Relaxed structures: Ca3CTe

In Ca3CTe, one Te atom in 7 was replaced by Br, I or Bi. All runs used one cell of 35 atoms, in which the atoms and the lattice relaxed.

Ca3CTe (Pm-3m), relaxed in PBE (VASP):
{"group": "Pm-3m", "cell": {"a": 5.033}, "sites": [["C", "1a", 0, 0, 0], ["Ca", "3d", 0, 0, 0.5], ["Te", "1b", 0.5, 0.5, 0.5]]}

Br substituting for Te in Ca3CTe (Pm-3m), 1 in 7, relaxed in PBE (VASP):
{"group": "R-3", "cell": {"a": 18.84, "c": 8.725}, "sites": [["Br", "3a", 0, 0, 0], ["C", "3b", 0, 0, 0.5], ["C", "18f", 0.0473, 0.8103, 0.166], ["Ca", "9e", 0, 0.5, 0], ["Ca", "18f", 0.0242, 0.4043, 0.3312], ["Ca", "18f", 0.0247, 0.9034, 0.3381], ["Ca", "18f", 0.0733, 0.2187, 0.9989], ["Te", "18f", 0.0475, 0.8094, 0.6661]]}

I substituting for Te in Ca3CTe (Pm-3m), 1 in 7, relaxed in PBE (VASP):
{"group": "R-3", "cell": {"a": 18.856, "c": 8.733}, "sites": [["C", "3b", 0, 0, 0.5], ["C", "18f", 0.0474, 0.8101, 0.1662], ["Ca", "9e", 0, 0.5, 0], ["Ca", "18f", 0.0243, 0.404, 0.3306], ["Ca", "18f", 0.0248, 0.9031, 0.3388], ["Ca", "18f", 0.0736, 0.2194, 0.9987], ["I", "3a", 0, 0, 0], ["Te", "18f", 0.0475, 0.8094, 0.6661]]}

Bi substituting for Te in Ca3CTe (Pm-3m), 1 in 7, relaxed in PBE (VASP):
{"group": "R-3", "cell": {"a": 18.828, "c": 8.699}, "sites": [["Bi", "3a", 0, 0, 0], ["C", "3b", 0, 0, 0.5], ["C", "18f", 0.0478, 0.8088, 0.1672], ["Ca", "9e", 0, 0.5, 0], ["Ca", "18f", 0.0233, 0.9055, 0.3304], ["Ca", "18f", 0.0235, 0.4048, 0.3344], ["Ca", "18f", 0.0704, 0.2118, 0.0006], ["Te", "18f", 0.0479, 0.8088, 0.6657]]}
